Relaxed structures from a DFT study of N on As's site at the coherent twin boundary on (111) in InAs (F-43m)

They can include metastable forms and reference structures, such as a clean host or a free molecule. Learned potentials proposed many of the starting structures, and made any amorphous part.

A guest at one site (As119In120N), relaxed in r2SCAN:
240
Lattice="12.9594 -7.4821 0 0 14.9643 0 0 0 35.287" pbc="T T T"
In 6.485 -3.742 0.002
In 10.815 -3.75 0.035
In 0.004 0.002 0.019
In 4.317 0.002 0.019
In 8.643 -0.004 0.002
In 2.16 3.737 0.019
In 6.465 3.732 0.035
In 10.795 3.74 0.002
In 0.002 7.487 0.002
In 4.319 7.487 0.002
In 8.637 7.478 0.002
In 2.16 11.241 0.036
As 6.488 -3.745 2.647
As 8.647 -0.005 2.647
As 10.792 3.737 2.647
As 0.001 7.491 2.647
As 4.32 7.491 2.647
As 8.633 7.477 2.647
As 10.833 -3.76 2.691
As 0.002 0.001 2.671
As 4.319 0.001 2.671
As 2.16 3.739 2.67
As 6.448 3.722 2.691
As 2.16 11.261 2.691
In 8.648 -4.994 3.532
In 6.488 -1.251 3.526
In 10.809 -1.25 3.533
In 8.633 2.488 3.533
In 2.161 6.244 3.526
In 6.472 6.232 3.533
In 10.793 6.231 3.526
In 0 9.985 3.533
In 4.322 9.985 3.533
In 2.161 -1.204 3.608
In 0.038 2.473 3.608
In 4.284 2.473 3.608
As 6.488 -1.251 6.164
As 10.81 -1.247 6.177
As 8.635 2.485 6.176
As 12.955 2.503 6.177
As 2.161 6.243 6.164
As 6.47 6.235 6.177
As 10.793 6.231 6.164
As 4.325 9.985 6.177
As 8.646 9.968 6.176
As 2.16 -1.181 6.277
As 0.058 2.461 6.277
As 4.263 2.461 6.277
In 8.648 -2.498 7.048
In 8.633 4.984 7.048
In 2.161 8.737 7.048
In 4.326 -2.485 7.063
In 6.476 1.239 7.063
In 10.801 1.247 7.065
In 0.011 4.989 7.063
In 4.311 4.989 7.063
In 12.955 4.997 7.063
In 6.481 8.73 7.065
In 10.805 8.721 7.063
In 2.161 1.247 7.438
As 10.912 -6.242 9.709
As 8.659 -2.505 9.701
As 4.27 -2.394 9.708
N 2.16 1.247 9.7
As 6.368 1.24 9.708
As 10.8 1.248 9.718
As 0.062 4.895 9.709
As 4.258 4.894 9.709
As 8.621 4.977 9.701
As 6.481 8.729 9.718
As 2.16 8.751 9.701
As 0.05 12.571 9.709
In 2.16 -0.885 10.444
In 0.313 2.313 10.444
In 4.007 2.313 10.444
In 8.701 -5.01 10.571
In 6.491 -1.254 10.571
In 10.849 -1.289 10.571
In 8.578 2.472 10.571
In 2.16 6.248 10.572
In 6.43 6.193 10.571
In 10.788 6.228 10.572
In 0.011 10.04 10.57
In 4.309 10.04 10.571
As 2.161 -1.18 13.115
As 0.058 2.461 13.115
As 4.263 2.461 13.115
As 10.815 -1.251 13.212
As 6.477 -1.245 13.218
As 8.629 2.483 13.212
As 12.956 2.509 13.212
As 2.16 6.231 13.218
As 6.465 6.232 13.212
As 10.803 6.237 13.218
As 4.325 9.991 13.212
As 8.651 9.965 13.212
In 10.846 -3.767 14.026
In 6.434 3.715 14.026
In 2.16 11.276 14.026
In 6.492 -3.737 14.093
In 0.013 0.007 14.093
In 4.307 0.007 14.093
In 8.642 -0.013 14.093
In 2.16 3.726 14.093
In 10.787 3.745 14.092
In 0.01 7.491 14.093
In 4.31 7.491 14.093
In 8.637 7.469 14.093
As 10.822 -3.754 16.69
As 6.486 -3.743 16.739
As 0.001 0.001 16.736
As 4.319 0.001 16.737
As 8.644 -0.004 16.739
As 2.16 3.74 16.737
As 6.458 3.729 16.69
As 10.794 3.739 16.738
As 0.001 7.489 16.739
As 4.319 7.488 16.739
As 8.635 7.478 16.739
As 2.16 11.248 16.69
In 10.799 -6.235 17.613
In 4.319 -2.495 17.613
In 8.66 -2.506 17.599
In 2.16 1.247 17.623
In 6.48 1.247 17.613
In 10.799 1.247 17.624
In -0.001 4.988 17.613
In 4.32 4.988 17.613
In 8.618 4.976 17.599
In 6.48 8.729 17.624
In 2.16 8.753 17.599
In 0 12.469 17.612
As 10.799 -6.234 20.262
As 4.319 -2.495 20.262
As 8.648 -2.499 20.252
As 2.16 1.247 20.27
As 6.48 1.248 20.262
As 10.799 1.247 20.271
As -0.001 4.988 20.262
As 4.32 4.988 20.262
As 8.631 4.983 20.252
As 2.16 8.739 20.252
As 6.48 8.729 20.271
As 0 12.469 20.261
In 6.485 -1.251 21.137
In 2.159 6.241 21.138
In 10.793 6.231 21.137
In 8.64 -4.988 21.151
In 10.8 -1.248 21.151
In -0.001 2.494 21.15
In 4.32 2.494 21.151
In 8.638 2.494 21.151
In 6.478 6.234 21.151
In 0 9.977 21.151
In 4.319 9.977 21.151
In 2.159 13.716 21.151
As 8.64 -4.989 23.799
As 2.159 -1.247 23.798
As 6.481 -1.249 23.788
As 10.799 -1.248 23.798
As -0.001 2.493 23.798
As 4.319 2.493 23.798
As 8.638 2.493 23.799
As 2.159 6.237 23.789
As 6.479 6.234 23.798
As 10.797 6.233 23.788
As -0.001 9.976 23.798
As 4.319 9.976 23.799
In 6.479 -3.74 24.687
In 10.799 -3.742 24.689
In 4.322 -0.002 24.686
In 8.637 -0.002 24.687
In 2.159 3.743 24.686
In 6.478 3.74 24.689
In 10.798 3.742 24.687
In 0 7.481 24.687
In 4.317 7.481 24.688
In 8.639 7.48 24.687
In 12.956 7.48 24.686
In 2.159 11.223 24.688
As 6.48 -3.74 27.346
As 10.8 -3.742 27.345
As 4.322 -0.002 27.345
As 8.639 -0.002 27.346
As 2.16 3.743 27.345
As 6.479 3.74 27.345
As 10.799 3.742 27.346
As 0.001 7.482 27.346
As 4.319 7.482 27.346
As 8.64 7.481 27.346
As 12.957 7.481 27.345
As 2.16 11.224 27.345
In 8.641 -4.989 28.229
In 2.16 -1.246 28.229
In 6.482 -1.248 28.237
In 10.801 -1.248 28.229
In 0.001 2.493 28.229
In 4.319 2.493 28.229
In 8.639 2.493 28.229
In 2.16 6.237 28.236
In 6.479 6.234 28.23
In 10.798 6.234 28.236
In 0 9.977 28.23
In 4.32 9.977 28.229
As 8.642 -4.99 30.877
As 2.16 -1.247 30.878
As 6.483 -1.25 30.886
As 10.802 -1.249 30.877
As 0 2.493 30.878
As 4.319 2.493 30.878
As 8.637 2.492 30.877
As 2.16 6.239 30.886
As 6.477 6.233 30.877
As 10.795 6.232 30.886
As 0 9.979 30.877
As 4.319 9.979 30.877
In 10.801 -6.236 31.767
In 4.319 -2.493 31.767
In 8.647 -2.498 31.769
In 2.16 1.247 31.764
In 6.478 1.247 31.767
In 10.8 1.247 31.757
In 0.001 4.986 31.767
In 4.319 4.986 31.767
In 8.633 4.984 31.769
In 2.16 8.737 31.769
In 6.48 8.729 31.757
In 0.001 12.472 31.767
As 10.802 -6.238 34.417
As 4.321 -2.491 34.417
As 8.655 -2.503 34.42
As 2.16 1.247 34.413
As 6.478 1.244 34.417
As 10.8 1.247 34.402
As 0.003 4.987 34.417
As 4.317 4.987 34.417
As 8.625 4.979 34.42
As 2.16 8.746 34.42
As 6.48 8.729 34.402
As -0.001 12.473 34.417

A guest at one site (As119In120N), relaxed in r2SCAN:
240
Lattice="12.9594 -7.4821 0 0 14.9643 0 0 0 35.287" pbc="T T T"
In 6.482 -3.734 0.006
In 10.805 -3.745 0.006
In 8.643 -0.001 0.007
In 10.795 3.736 0.006
In 0.007 7.481 0.006
In 4.32 7.486 0.007
In 8.633 7.481 0.006
In 12.957 7.481 0.007
In 2.159 11.23 0.006
In 4.32 0.045 0.075
In 2.199 3.719 0.075
In 6.442 3.719 0.074
As 0.01 0.006 2.647
As 8.63 0.006 2.647
As 4.32 7.471 2.647
As 6.483 -3.739 2.651
As 10.8 -3.744 2.651
As 4.32 0.075 2.743
As 2.225 3.704 2.743
As 6.416 3.704 2.743
As 10.8 3.738 2.651
As 0.003 7.484 2.651
As 8.637 7.484 2.651
As 2.158 11.225 2.651
In 8.641 -4.987 3.54
In 2.174 -1.246 3.53
In 6.467 -1.246 3.53
In 10.792 -1.242 3.51
In 0.008 2.506 3.53
In 8.633 2.506 3.53
In 2.155 6.224 3.53
In 6.487 6.224 3.53
In 10.808 6.24 3.51
In 0.001 9.977 3.54
In 4.321 9.967 3.51
In 4.321 2.495 3.917
As 8.641 -4.988 6.184
As 10.785 -1.238 6.151
As 2.214 -1.146 6.166
As 6.428 -1.147 6.166
As 0.114 2.491 6.166
N 4.321 2.495 6.172
As 8.527 2.491 6.166
As 2.22 6.14 6.166
As 6.421 6.14 6.167
As 10.816 6.245 6.151
As 0.001 9.977 6.184
As 4.32 9.959 6.151
In 2.475 1.429 6.926
In 6.167 1.429 6.925
In 4.321 4.626 6.925
In 10.862 -6.22 7.04
In 12.955 -2.49 7.015
In 8.598 -2.448 7.039
In 10.74 1.262 7.039
In 8.647 4.992 7.016
In 2.179 8.67 7.039
In 6.463 8.67 7.039
In 0.044 12.517 7.04
In 4.321 12.464 7.015
As 2.223 1.284 9.607
As 6.417 1.284 9.607
As 4.32 4.915 9.607
As 10.816 -6.227 9.69
As 8.626 -2.484 9.69
As 12.947 -2.486 9.671
As 10.784 1.255 9.69
As 8.653 4.996 9.671
As 2.162 8.712 9.69
As 6.479 8.712 9.69
As 0.015 12.48 9.69
As 4.32 12.456 9.671
In 2.181 -1.214 10.524
In 6.459 -1.214 10.524
In 0.039 2.496 10.524
In 8.601 2.496 10.524
In 2.178 6.201 10.524
In 6.462 6.201 10.524
In 8.64 -4.988 10.557
In 10.791 -1.242 10.567
In 10.808 6.24 10.567
In 0 9.976 10.557
In 4.32 9.967 10.567
In 4.32 2.494 10.652
As 8.64 -4.988 13.203
As 2.163 -1.232 13.181
As 6.477 -1.232 13.181
As 10.8 -1.247 13.211
As 0.015 2.49 13.181
As 8.626 2.49 13.181
As 2.171 6.226 13.181
As 6.469 6.226 13.181
As 10.8 6.236 13.211
As 0 9.977 13.203
As 4.32 9.976 13.211
As 4.32 2.494 13.274
In 6.481 -3.728 14.075
In 10.81 -3.748 14.075
In 0.005 0.003 14.085
In 4.32 -0.013 14.106
In 8.635 0.003 14.085
In 2.149 3.748 14.106
In 6.491 3.748 14.106
In 10.789 3.734 14.075
In 0.012 7.477 14.075
In 4.32 7.477 14.085
In 8.628 7.477 14.075
In 2.159 11.236 14.075
As 6.479 -3.737 16.728
As 10.803 -3.743 16.728
As 0.001 0 16.734
As 8.639 0 16.734
As 10.796 3.739 16.728
As 0.003 7.48 16.728
As 4.32 7.482 16.734
As 8.636 7.48 16.728
As 2.16 11.227 16.728
As 4.32 -0.005 16.751
As 2.156 3.744 16.751
As 6.484 3.744 16.751
In 8.641 -2.496 17.615
In 12.955 -2.492 17.629
In 2.158 1.246 17.627
In 6.481 1.246 17.627
In 10.802 1.246 17.615
In 4.319 4.99 17.627
In 8.644 4.991 17.629
In 12.957 4.986 17.615
In 2.159 8.732 17.615
In 6.48 8.732 17.615
In 10.796 8.728 17.615
In 4.319 12.465 17.629
As 10.798 -6.236 20.266
As 8.64 -2.495 20.266
As 12.957 -2.493 20.276
As 2.159 1.247 20.275
As 6.48 1.247 20.275
As 10.8 1.246 20.266
As 4.32 4.989 20.275
As 8.642 4.989 20.276
As 2.159 8.73 20.266
As 6.48 8.73 20.266
As -0.001 12.469 20.266
As 4.32 12.467 20.277
In 8.639 -4.988 21.155
In 12.957 -4.989 21.157
In 6.481 -1.249 21.157
In 10.796 -1.246 21.158
In 4.319 2.494 21.159
In 8.641 2.493 21.157
In 2.159 6.237 21.157
In 6.479 6.237 21.157
In 10.802 6.236 21.158
In -0.001 9.976 21.155
In 4.319 9.972 21.158
In 2.157 13.715 21.157
As 8.639 -4.988 23.804
As 2.157 -1.247 23.805
As 6.481 -1.247 23.805
As 10.798 -1.247 23.806
As -0.001 2.492 23.805
As 4.319 2.494 23.806
As 8.64 2.492 23.805
As 2.161 6.236 23.805
As 6.478 6.236 23.805
As 10.8 6.236 23.806
As -0.001 9.976 23.804
As 4.319 9.974 23.806
In 6.478 -3.741 24.695
In 10.799 -3.741 24.695
In 4.319 -0.002 24.694
In 8.639 -0.001 24.702
In 2.158 3.741 24.694
In 6.48 3.741 24.694
In 10.798 3.741 24.695
In -0.001 7.481 24.695
In 4.319 7.482 24.702
In 8.639 7.481 24.695
In 12.958 7.481 24.702
In 2.159 11.223 24.695
As 6.48 -3.739 27.352
As 10.801 -3.742 27.352
As 4.32 0 27.352
As 8.643 -0.002 27.361
As 2.159 3.741 27.352
As 6.48 3.741 27.352
As 10.798 3.74 27.352
As 0.002 7.481 27.352
As 4.32 7.486 27.361
As 8.638 7.481 27.352
As 12.956 7.48 27.361
As 2.16 11.225 27.352
In 8.64 -4.988 28.234
In 10.806 -1.251 28.245
In 2.161 -1.246 28.241
In 6.479 -1.246 28.241
In 0.001 2.495 28.241
In 4.32 2.494 28.235
In 8.639 2.495 28.241
In 2.16 6.234 28.241
In 6.48 6.234 28.241
In 10.793 6.232 28.245
In 0 9.976 28.234
In 4.32 9.984 28.245
As 8.639 -4.988 30.879
As 10.814 -1.255 30.894
As 2.159 -1.245 30.89
As 6.48 -1.245 30.89
As 0.001 2.493 30.89
As 4.319 2.494 30.882
As 8.638 2.493 30.89
As 2.162 6.234 30.89
As 6.477 6.234 30.89
As 10.785 6.227 30.894
As 0 9.976 30.879
As 4.32 9.993 30.894
In 4.32 -2.477 31.796
In 8.644 -2.494 31.764
In 2.163 1.249 31.774
In 6.476 1.249 31.774
In 10.802 1.244 31.764
In 0.015 4.98 31.796
In 4.32 4.984 31.774
In 8.625 4.98 31.796
In 12.955 4.988 31.764
In 2.162 8.733 31.764
In 6.478 8.733 31.764
In 10.798 8.726 31.764
As 8.646 -2.495 34.409
As 2.161 1.248 34.425
As 6.479 1.248 34.425
As 10.804 1.242 34.409
As 4.32 4.987 34.425
As 12.953 4.987 34.409
As 2.162 8.735 34.409
As 6.478 8.735 34.409
As 10.796 8.724 34.409
As 4.32 -2.458 34.452
As 0.032 4.97 34.452
As 8.608 4.97 34.452

A guest at one site (As119In120N), relaxed in r2SCAN:
240
Lattice="12.9594 -7.4821 0 0 14.9643 0 0 0 35.287" pbc="T T T"
In 6.48 -3.736 0.007
In 10.804 -3.744 0.007
In 0.001 0 0.003
In 4.32 -0.001 0.002
In 8.64 0 0.003
In 2.159 3.742 0.002
In 6.481 3.742 0.002
In 10.796 3.739 0.007
In 0.005 7.48 0.007
In 4.32 7.482 0.003
In 8.636 7.48 0.007
In 2.16 11.228 0.007
As 6.481 -3.731 2.657
As 10.809 -3.746 2.657
As -0.001 -0.001 2.652
As 4.32 -0.002 2.651
As 8.642 -0.001 2.652
As 2.159 3.742 2.651
As 6.482 3.742 2.651
As 10.792 3.736 2.657
As 0.01 7.478 2.657
As 4.32 7.484 2.652
As 8.631 7.478 2.657
As 2.16 11.233 2.657
In 8.641 -4.988 3.53
In 10.804 -1.249 3.532
In 4.321 2.494 3.521
In 10.797 6.234 3.532
In 0.001 9.976 3.53
In 4.321 9.98 3.532
In 2.159 -1.236 3.552
In 6.482 -1.236 3.552
In 0.01 2.487 3.552
In 8.632 2.487 3.552
In 2.171 6.232 3.552
In 6.47 6.231 3.552
As 8.641 -4.988 6.175
As 2.163 -1.225 6.203
As 6.479 -1.225 6.203
As 10.802 -1.248 6.176
As 0.021 2.485 6.203
As 4.321 2.494 6.169
As 8.621 2.485 6.203
As 2.179 6.223 6.203
As 6.463 6.222 6.203
As 10.799 6.234 6.176
As 0.001 9.976 6.175
As 4.321 9.978 6.176
In 10.804 -6.233 7.062
In 4.321 -2.493 7.068
In 8.639 -2.492 7.062
In 10.798 1.249 7.062
In 2.195 1.267 7.13
In 6.447 1.267 7.13
In 4.321 4.949 7.13
In 0.002 4.988 7.068
In 8.64 4.988 7.068
In 2.162 8.727 7.062
In 6.481 8.726 7.062
In 0.004 12.472 7.062
As 10.801 -6.236 9.715
As 4.32 -2.483 9.719
As 8.641 -2.494 9.715
As 10.8 1.246 9.716
As 0.01 4.983 9.718
As 8.631 4.983 9.719
As 2.162 8.729 9.715
As 6.479 8.729 9.715
As 0 12.471 9.715
As 2.223 1.283 9.806
As 6.418 1.283 9.806
As 4.32 4.915 9.806
In 8.64 -4.989 10.598
In 10.808 -1.253 10.585
In 2.152 -1.237 10.595
In 6.488 -1.237 10.595
In 0.005 2.482 10.595
In 8.635 2.482 10.595
In 2.173 6.237 10.595
In 6.466 6.236 10.595
In 10.791 6.23 10.585
In 0 9.976 10.598
In 4.32 9.986 10.585
In 4.32 2.493 10.97
As 8.641 -4.989 13.241
As 10.815 -1.256 13.228
As 2.217 -1.152 13.232
As 6.425 -1.152 13.232
As 0.112 2.494 13.231
N 4.321 2.494 13.225
As 8.53 2.495 13.232
As 2.215 6.138 13.232
As 6.426 6.138 13.232
As 10.787 6.227 13.228
As 0.001 9.976 13.241
As 4.321 9.992 13.228
In 4.321 0.361 13.974
In 2.473 3.56 13.974
In 6.167 3.56 13.974
In 10.859 -3.761 14.097
In 6.468 -3.681 14.097
In 8.644 -0.003 14.089
In 10.741 3.722 14.098
In 0.046 7.44 14.097
In 8.594 7.44 14.097
In 4.321 7.486 14.089
In 12.956 7.479 14.089
In 2.173 11.283 14.097
As 4.32 0.067 16.645
As 2.219 3.707 16.645
As 6.422 3.707 16.645
As 10.81 -3.753 16.739
As 6.485 -3.728 16.739
As 0.005 0.002 16.739
As 8.636 0.002 16.739
As 10.79 3.73 16.739
As 0.015 7.478 16.739
As 4.321 7.476 16.739
As 8.626 7.478 16.739
As 2.156 11.236 16.739
In 8.652 -2.489 17.618
In 4.32 -2.443 17.553
In 10.801 1.233 17.618
In 2.171 1.252 17.621
In 6.469 1.253 17.621
In 0.045 4.961 17.553
In 4.32 4.974 17.621
In 8.595 4.961 17.553
In 12.948 4.993 17.618
In 2.171 8.735 17.618
In 6.469 8.736 17.618
In 10.799 8.715 17.618
As 4.32 -2.47 20.217
As 0.022 4.975 20.217
As 8.618 4.975 20.217
As 8.645 -2.496 20.264
As 2.161 1.247 20.264
As 6.479 1.247 20.264
As 10.803 1.242 20.264
As 4.32 4.986 20.264
As 12.954 4.986 20.264
As 2.162 8.734 20.264
As 6.478 8.734 20.264
As 10.796 8.724 20.264
In 8.639 -4.989 21.147
In 12.958 -4.988 21.139
In 10.82 -1.26 21.126
In 6.479 -1.249 21.14
In 4.319 2.493 21.15
In 8.64 2.494 21.14
In 2.158 6.234 21.139
In 6.48 6.235 21.139
In 10.778 6.222 21.126
In 0 9.975 21.147
In 4.319 9.999 21.126
In 2.16 13.715 21.14
As 8.639 -4.989 23.794
As 10.807 -1.253 23.777
As 2.16 -1.249 23.787
As 6.478 -1.249 23.787
As -0.001 2.494 23.787
As 4.319 2.493 23.795
As 8.639 2.494 23.787
As 2.158 6.234 23.787
As 6.48 6.234 23.787
As 10.79 6.229 23.777
As 0 9.975 23.794
As 4.319 9.985 23.777
In 6.478 -3.741 24.681
In 10.799 -3.742 24.681
In 4.319 -0.002 24.682
In 8.644 -0.004 24.668
In 2.158 3.74 24.682
In 6.479 3.74 24.682
In 10.798 3.74 24.681
In -0.001 7.481 24.681
In 4.319 7.487 24.668
In 8.638 7.481 24.681
In 12.953 7.478 24.668
In 2.159 11.223 24.681
As 6.479 -3.741 27.338
As 10.8 -3.741 27.338
As 4.32 -0.001 27.339
As 8.641 -0.001 27.329
As 2.159 3.741 27.339
As 6.48 3.741 27.339
As 10.799 3.741 27.339
As 0 7.481 27.338
As 4.32 7.484 27.329
As 8.64 7.481 27.338
As 12.957 7.481 27.329
As 2.16 11.223 27.338
In 8.64 -4.988 28.223
In 2.157 -1.247 28.221
In 6.483 -1.247 28.221
In 10.799 -1.247 28.223
In -0.001 2.491 28.221
In 4.32 2.494 28.222
In 8.641 2.491 28.221
In 2.162 6.237 28.221
In 6.478 6.237 28.221
In 10.8 6.236 28.223
In 0 9.976 28.223
In 4.32 9.975 28.223
As 8.639 -4.988 30.871
As 2.158 -1.247 30.87
As 6.481 -1.247 30.87
As 10.799 -1.247 30.871
As -0.001 2.492 30.87
As 4.319 2.494 30.87
As 8.64 2.492 30.87
As 2.161 6.236 30.87
As 6.478 6.236 30.87
As 10.8 6.235 30.871
As 0 9.976 30.871
As 4.319 9.975 30.871
In 10.799 -6.236 31.759
In 4.32 -2.494 31.753
In 8.64 -2.495 31.759
In 2.16 1.247 31.756
In 6.48 1.247 31.756
In 10.801 1.247 31.759
In 0.001 4.988 31.752
In 4.32 4.988 31.756
In 8.639 4.988 31.752
In 2.16 8.73 31.758
In 6.48 8.73 31.758
In -0.001 12.469 31.759
As 4.32 -2.494 34.402
As 8.643 -2.495 34.408
As 2.16 1.247 34.405
As 6.48 1.247 34.405
As 10.802 1.245 34.408
As 0 4.988 34.402
As 4.32 4.988 34.405
As 8.64 4.988 34.402
As 12.956 4.987 34.408
As 2.161 8.732 34.408
As 6.479 8.733 34.408
As 10.797 8.727 34.408

A guest at one site (As119In120N), relaxed in r2SCAN:
240
Lattice="12.9594 -7.4821 0 0 14.9643 0 0 0 35.287" pbc="T T T"
In 10.793 -3.751 0.004
In 4.314 0.013 0.004
In 8.641 0.001 0.009
In 2.168 3.731 0.004
In 10.814 3.742 0.004
In 4.321 7.483 0.009
In 8.647 7.495 0.003
In 2.147 11.224 0.004
In 0.001 0.001 0.383
As 10.858 -3.835 2.641
As 6.466 -3.732 2.635
N 0.001 0.001 2.639
As 4.209 -0.001 2.641
As 2.103 3.646 2.641
As 6.495 3.75 2.635
As 10.854 3.84 2.641
As 0.001 7.467 2.635
As 8.752 7.48 2.641
As 2.107 11.322 2.641
As 8.64 0.001 2.652
As 4.321 7.483 2.652
In 1.847 -1.065 3.387
In 0.001 2.133 3.387
In 11.114 6.417 3.387
In 8.638 -4.985 3.495
In 10.814 -1.306 3.507
In 6.421 -1.227 3.506
In 4.324 2.497 3.495
In 8.686 2.537 3.507
In 2.148 6.176 3.507
In 6.54 6.255 3.507
In 0.001 9.974 3.495
In 4.275 10.019 3.507
As 8.647 -4.991 6.143
As 10.795 -1.261 6.147
As 2.102 -1.213 6.057
As 6.47 -1.235 6.147
As 0.001 2.427 6.057
As 4.314 2.491 6.143
As 8.655 2.498 6.147
As 2.165 6.221 6.147
As 6.49 6.247 6.147
As 10.858 6.269 6.057
As 0.001 9.984 6.143
As 4.306 9.98 6.147
In 10.812 -6.241 7.038
In 4.276 -2.467 6.967
In 8.628 -2.502 7.029
In 2.15 1.241 7.038
In 10.815 1.241 7.029
In 6.48 1.263 7.029
In 0.001 4.937 6.966
In 4.333 4.98 7.03
In 8.685 5.015 6.966
In 2.147 8.723 7.029
In 6.482 8.745 7.029
In 0.001 12.484 7.038
As 4.3 -2.482 9.639
As 0 4.965 9.639
As 8.66 5 9.639
As 10.799 -6.235 9.691
As 8.631 -2.493 9.684
As 2.161 1.248 9.69
As 10.803 1.239 9.684
As 6.485 1.254 9.684
As 4.329 4.989 9.684
As 2.157 8.721 9.684
As 6.475 8.736 9.684
As 0 12.469 9.691
In 10.807 -1.262 10.55
In 6.463 -1.247 10.55
In 6.496 6.235 10.55
In 8.635 -4.986 10.567
In 2.158 -1.246 10.572
In 0 2.492 10.572
In 4.324 2.496 10.567
In 8.648 2.508 10.55
In 2.152 6.22 10.55
In 10.801 6.236 10.572
In 0 9.971 10.567
In 4.311 9.99 10.55
As 8.639 -4.988 13.215
As 10.804 -1.251 13.201
As 2.161 -1.248 13.218
As 6.475 -1.249 13.201
As 0 2.495 13.218
As 4.321 2.494 13.215
As 8.642 2.499 13.201
As 2.156 6.231 13.201
As 6.486 6.233 13.201
As 10.799 6.235 13.218
As 0 9.975 13.215
As 4.319 9.982 13.201
In 6.478 -3.74 14.095
In 10.798 -3.741 14.099
In 0 0 14.1
In 4.321 0 14.099
In 8.64 0 14.077
In 2.161 3.742 14.099
In 6.482 3.742 14.095
In 10.799 3.739 14.099
In 0 7.479 14.095
In 4.32 7.482 14.077
In 8.638 7.482 14.099
In 2.16 11.221 14.099
As 6.479 -3.741 16.744
As 10.799 -3.741 16.747
As 0 0 16.748
As 4.321 0 16.747
As 8.64 0 16.731
As 2.161 3.741 16.747
As 6.481 3.741 16.744
As 10.8 3.74 16.747
As 0 7.481 16.744
As 4.32 7.482 16.731
As 8.639 7.482 16.747
As 2.16 11.222 16.747
In 10.799 -6.235 17.632
In 4.32 -2.495 17.632
In 8.638 -2.491 17.629
In 2.16 1.247 17.632
In 6.483 1.246 17.629
In 10.797 1.244 17.629
In 0 4.988 17.632
In 4.321 4.991 17.629
In 8.639 4.987 17.632
In 2.162 8.726 17.629
In 6.476 8.728 17.629
In 0 12.469 17.632
As 10.8 -6.235 20.281
As 4.32 -2.494 20.281
As 8.639 -2.492 20.279
As 2.16 1.247 20.28
As 6.482 1.246 20.279
As 10.798 1.245 20.279
As 0 4.988 20.28
As 4.32 4.99 20.279
As 8.64 4.988 20.28
As 2.162 8.727 20.279
As 6.478 8.728 20.279
As 0 12.47 20.28
In 8.638 -4.988 21.162
In 2.16 -1.248 21.166
In 6.479 -1.248 21.168
In 10.8 -1.248 21.168
In 0 2.494 21.166
In 4.321 2.494 21.162
In 8.639 2.494 21.168
In 2.159 6.234 21.168
In 6.48 6.234 21.168
In 10.799 6.234 21.166
In 0 9.974 21.162
In 4.32 9.976 21.168
As 8.641 -4.989 23.81
As 2.16 -1.247 23.813
As 6.478 -1.249 23.816
As 10.802 -1.247 23.816
As 0 2.494 23.813
As 4.318 2.493 23.81
As 8.638 2.496 23.816
As 2.157 6.235 23.816
As 6.481 6.233 23.816
As 10.799 6.235 23.813
As 0 9.978 23.81
As 4.321 9.978 23.816
In 6.485 -3.745 24.71
In 10.799 -3.743 24.706
In 0 0 24.702
In 4.318 0.001 24.706
In 8.639 0 24.7
In 2.16 3.739 24.706
In 6.474 3.738 24.71
In 10.801 3.741 24.706
In 0 7.488 24.71
In 4.319 7.482 24.701
In 8.64 7.483 24.706
In 2.158 11.223 24.706
As 6.494 -3.749 27.369
As 10.802 -3.741 27.364
As 0 0 27.36
As 4.319 -0.001 27.364
As 8.64 0 27.356
As 2.158 3.741 27.364
As 6.466 3.733 27.369
As 10.799 3.744 27.364
As 0 7.499 27.369
As 4.32 7.483 27.356
As 8.642 7.481 27.364
As 2.161 11.226 27.364
In 2.158 -1.245 28.25
In 6.482 -1.25 28.239
In 10.802 -1.243 28.239
In 0.001 2.491 28.25
In 8.636 2.495 28.239
In 2.159 6.239 28.24
In 6.479 6.232 28.239
In 10.803 6.237 28.25
In 4.324 9.977 28.239
In 8.655 -4.996 28.27
In 4.306 2.486 28.27
In 0.001 9.994 28.27
As 8.671 -5.006 30.924
As 6.483 -1.251 30.884
As 2.16 -1.246 30.899
As 10.802 -1.241 30.884
As 0 2.494 30.899
As 4.289 2.476 30.925
As 8.634 2.494 30.884
As 2.158 6.241 30.884
As 6.476 6.231 30.884
As 10.8 6.236 30.899
As 0 10.013 30.924
As 4.326 9.976 30.884
In 10.838 -6.256 31.833
In 4.324 -2.495 31.771
In 8.646 -2.496 31.766
In 2.122 1.226 31.834
In 6.475 1.244 31.766
In 10.799 1.254 31.766
In 0.001 4.993 31.77
In 4.315 4.986 31.766
In 8.636 4.987 31.77
In 2.161 8.736 31.766
In 6.485 8.726 31.766
In 0.001 12.515 31.833
As 4.311 -2.488 34.411
As 8.642 -2.493 34.411
As 6.48 1.246 34.411
As 10.799 1.249 34.411
As 0 4.979 34.411
As 4.319 4.989 34.411
As 8.649 4.994 34.411
As 2.161 8.731 34.411
As 6.481 8.729 34.411
As 10.863 -6.271 34.502
As 2.097 1.211 34.502
As 0 12.544 34.501
In 6.473 -3.736 35.278
In 6.488 3.746 35.277
In 0.001 7.475 35.278
